Relaxed structures from a DFT study of ZrBr2 adsorbed on Si-terminated ZrSi2(021) (axes c < a < b)

They can include metastable forms and reference structures, such as a clean host or a free molecule. Learned potentials proposed many of the starting structures, and made any amorphous part.

A slab (Br2Si36Zr19), relaxed in rev-vdW-DF2 with the first 30 atoms held:
57
Lattice="9.9472 0 0 -3.7619 9.2084 0 0 0 25" pbc="T T F"
Si 2.498 0.55 6
Si 4.559 3.619 6
Si 6.621 6.689 6
Si 7.399 1.712 6.352
Si -0.487 4.781 6.352
Si 1.575 7.851 6.352
Zr 9.669 0.187 7.045
Zr 1.783 3.256 7.045
Zr 3.845 6.326 7.045
Zr 4.782 1.242 7.301
Zr 6.844 4.311 7.301
Zr -1.041 7.381 7.301
Si -0.833 2.787 7.994
Si 1.229 5.856 7.994
Si 3.291 8.926 7.994
Si 2.007 0.879 8.345
Si 4.068 3.949 8.345
Si 6.13 7.018 8.345
Si 5.917 2.707 9.291
Si -1.969 5.777 9.291
Si 0.093 8.846 9.291
Si 8.756 0.8 9.642
Si 0.871 3.869 9.642
Si 2.932 6.939 9.642
Zr 3.141 2.345 10.335
Zr 5.202 5.414 10.335
Zr -2.683 8.484 10.335
Zr 6.14 0.33 10.591
Zr 8.202 3.4 10.591
Zr 0.316 6.469 10.591
Si 0.5 1.891 11.262
Si 2.582 4.952 11.269
Si 4.639 8.015 11.269
Si 5.399 3.078 11.696
Si 7.439 6.116 11.696
Si -0.411 9.185 11.655
Si 7.215 1.853 12.601
Si -0.687 4.898 12.601
Si 1.428 7.95 12.571
Si 2.22 2.901 12.953
Si 4.319 6.008 12.99
Si -3.546 9.125 12.953
Zr 4.565 1.35 13.646
Zr -1.223 7.541 13.647
Zr 6.606 4.471 13.812
Zr 1.644 5.542 13.79
Zr 3.738 8.66 13.79
Zr -0.399 2.495 13.87
Si 1.831 0.998 14.531
Si 3.807 3.877 14.497
Si 6.098 7.288 14.497
Si 7.026 1.925 14.948
Si -0.825 5.046 14.948
Si 1.261 8.062 14.927
Zr 4.228 6.067 15.883
Br 6.284 4.688 16.748
Br 3.108 6.812 18.015

A slab (Br2Si36Zr19), relaxed in rev-vdW-DF2 with the first 30 atoms held:
57
Lattice="9.9472 0 0 -3.7619 9.2084 0 0 0 25" pbc="T T F"
Si 2.498 0.55 6
Si 4.559 3.619 6
Si 6.621 6.689 6
Si 7.399 1.712 6.352
Si -0.487 4.781 6.352
Si 1.575 7.851 6.352
Zr 9.669 0.187 7.045
Zr 1.783 3.256 7.045
Zr 3.845 6.326 7.045
Zr 4.782 1.242 7.301
Zr 6.844 4.311 7.301
Zr -1.041 7.381 7.301
Si -0.833 2.787 7.994
Si 1.229 5.856 7.994
Si 3.291 8.926 7.994
Si 2.007 0.879 8.345
Si 4.068 3.949 8.345
Si 6.13 7.018 8.345
Si 5.917 2.707 9.291
Si -1.969 5.777 9.291
Si 0.093 8.846 9.291
Si 8.756 0.8 9.642
Si 0.871 3.869 9.642
Si 2.932 6.939 9.642
Zr 3.141 2.345 10.335
Zr 5.202 5.414 10.335
Zr -2.683 8.484 10.335
Zr 6.14 0.33 10.591
Zr 8.202 3.4 10.591
Zr 0.316 6.469 10.591
Si 0.5 1.891 11.262
Si 2.582 4.952 11.269
Si 4.64 8.015 11.269
Si 5.399 3.078 11.696
Si 7.44 6.115 11.696
Si -0.411 9.185 11.655
Si 7.215 1.853 12.601
Si -0.686 4.898 12.601
Si 1.428 7.949 12.57
Si 2.22 2.901 12.952
Si 4.319 6.008 12.99
Si -3.546 9.125 12.952
Zr 4.566 1.35 13.647
Zr -1.223 7.541 13.647
Zr 6.607 4.471 13.812
Zr 1.645 5.542 13.789
Zr 3.738 8.659 13.789
Zr -0.398 2.495 13.871
Si 1.831 0.997 14.531
Si 3.806 3.876 14.497
Si 6.099 7.288 14.497
Si 7.027 1.923 14.949
Si -0.823 5.046 14.949
Si 1.262 8.061 14.927
Zr 4.23 6.068 15.883
Br 6.286 4.686 16.747
Br 3.122 6.815 18.021

A slab (Br2Si36Zr19), relaxed in rev-vdW-DF2 with the first 30 atoms held:
57
Lattice="9.9472 0 0 -3.7619 9.2084 0 0 0 25" pbc="T T F"
Si 2.498 0.55 6
Si 4.559 3.619 6
Si 6.621 6.689 6
Si 7.399 1.712 6.352
Si -0.487 4.781 6.352
Si 1.575 7.851 6.352
Zr 9.669 0.187 7.045
Zr 1.783 3.256 7.045
Zr 3.845 6.326 7.045
Zr 4.782 1.242 7.301
Zr 6.844 4.311 7.301
Zr -1.041 7.381 7.301
Si -0.833 2.787 7.994
Si 1.229 5.856 7.994
Si 3.291 8.926 7.994
Si 2.007 0.879 8.345
Si 4.068 3.949 8.345
Si 6.13 7.018 8.345
Si 5.917 2.707 9.291
Si -1.969 5.777 9.291
Si 0.093 8.846 9.291
Si 8.756 0.8 9.642
Si 0.871 3.869 9.642
Si 2.932 6.939 9.642
Zr 3.141 2.345 10.335
Zr 5.202 5.414 10.335
Zr -2.683 8.484 10.335
Zr 6.14 0.33 10.591
Zr 8.202 3.4 10.591
Zr 0.316 6.469 10.591
Si 0.512 1.878 11.296
Si 2.563 4.96 11.261
Si 4.639 8.018 11.272
Si 5.427 3.046 11.646
Si -2.48 6.135 11.692
Si -0.441 9.18 11.683
Si 7.273 1.803 12.563
Si -0.658 4.9 12.602
Si 1.382 7.963 12.593
Si 2.277 3.002 12.943
Si 4.29 5.969 12.962
Si -3.579 9.078 12.979
Zr 4.602 1.401 13.604
Zr 6.636 4.412 13.654
Zr -1.275 7.532 13.786
Zr 3.713 8.615 13.804
Zr -0.385 2.515 13.88
Zr 1.667 5.569 13.87
Si 2.033 1.089 14.415
Si 3.887 4.055 14.534
Si 5.866 6.94 14.512
Si 7.024 1.913 14.906
Si -0.854 5.031 14.942
Si 1.231 8.121 14.937
Zr -3.547 9.197 15.822
Br -1.597 7.778 16.817
Br -0.308 2.126 17.153

A slab (Br2Si36Zr19), relaxed in rev-vdW-DF2 with the first 30 atoms held:
57
Lattice="9.9472 0 0 -3.7619 9.2084 0 0 0 25" pbc="T T F"
Si 2.498 0.55 6
Si 4.559 3.619 6
Si 6.621 6.689 6
Si 7.399 1.712 6.352
Si -0.487 4.781 6.352
Si 1.575 7.851 6.352
Zr 9.669 0.187 7.045
Zr 1.783 3.256 7.045
Zr 3.845 6.326 7.045
Zr 4.782 1.242 7.301
Zr 6.844 4.311 7.301
Zr -1.041 7.381 7.301
Si -0.833 2.787 7.994
Si 1.229 5.856 7.994
Si 3.291 8.926 7.994
Si 2.007 0.879 8.345
Si 4.068 3.949 8.345
Si 6.13 7.018 8.345
Si 5.917 2.707 9.291
Si -1.969 5.777 9.291
Si 0.093 8.846 9.291
Si 8.756 0.8 9.642
Si 0.871 3.869 9.642
Si 2.932 6.939 9.642
Zr 3.141 2.345 10.335
Zr 5.202 5.414 10.335
Zr -2.683 8.484 10.335
Zr 6.14 0.33 10.591
Zr 8.202 3.4 10.591
Zr 0.316 6.469 10.591
Si 0.517 1.882 11.273
Si 2.563 4.96 11.262
Si 4.64 8.025 11.296
Si 5.418 3.032 11.645
Si -2.479 6.145 11.683
Si -0.433 9.184 11.692
Si 7.266 1.793 12.563
Si -0.663 4.917 12.593
Si 1.4 7.965 12.602
Si 4.268 5.967 12.944
Si 2.283 2.979 12.963
Si -3.573 9.09 12.978
Zr 6.629 4.418 13.603
Zr 4.611 1.395 13.655
Zr -0.386 2.514 13.804
Zr -1.27 7.54 13.786
Zr 1.66 5.558 13.87
Zr 3.711 8.614 13.88
Si 5.948 6.913 14.415
Si 1.978 1.154 14.514
Si 3.902 4.078 14.534
Si 7.072 1.981 14.906
Si -0.867 4.997 14.936
Si 1.207 8.096 14.942
Zr -3.675 9.015 15.818
Br -1.623 7.751 16.815
Br 4.091 8.68 17.145

A slab (Br2Si36Zr19), relaxed in rev-vdW-DF2 with the first 30 atoms held:
57
Lattice="9.9472 0 0 -3.7619 9.2084 0 0 0 25" pbc="T T F"
Si 2.498 0.55 6
Si 4.559 3.619 6
Si 6.621 6.689 6
Si 7.399 1.712 6.352
Si -0.487 4.781 6.352
Si 1.575 7.851 6.352
Zr 9.669 0.187 7.045
Zr 1.783 3.256 7.045
Zr 3.845 6.326 7.045
Zr 4.782 1.242 7.301
Zr 6.844 4.311 7.301
Zr -1.041 7.381 7.301
Si -0.833 2.787 7.994
Si 1.229 5.856 7.994
Si 3.291 8.926 7.994
Si 2.007 0.879 8.345
Si 4.068 3.949 8.345
Si 6.13 7.018 8.345
Si 5.917 2.707 9.291
Si -1.969 5.777 9.291
Si 0.093 8.846 9.291
Si 8.756 0.8 9.642
Si 0.871 3.869 9.642
Si 2.932 6.939 9.642
Zr 3.141 2.345 10.335
Zr 5.202 5.414 10.335
Zr -2.683 8.484 10.335
Zr 6.14 0.33 10.591
Zr 8.202 3.4 10.591
Zr 0.316 6.469 10.591
Si 0.521 1.883 11.27
Si 2.578 4.946 11.268
Si 4.624 8.03 11.262
Si 3.338 0.008 11.696
Si 5.378 3.045 11.697
Si -2.472 6.116 11.655
Si 7.2 1.828 12.6
Si -0.632 4.88 12.57
Si 1.391 7.993 12.603
Si 2.257 2.937 12.99
Si 4.34 6.055 12.953
Si -3.602 9.039 12.953
Zr 6.664 4.472 13.647
Zr -1.256 7.49 13.648
Zr 4.545 1.398 13.814
Zr -0.417 2.472 13.79
Zr 1.677 5.59 13.789
Zr 3.726 8.633 13.871
Si 1.746 0.807 14.498
Si 4.039 4.215 14.494
Si 5.955 7.136 14.53
Si 7.061 1.976 14.947
Si -0.8 4.993 14.926
Si 1.206 8.059 14.952
Zr 2.172 2.999 15.882
Br 4.224 1.613 16.748
Br 1.062 3.742 18.019
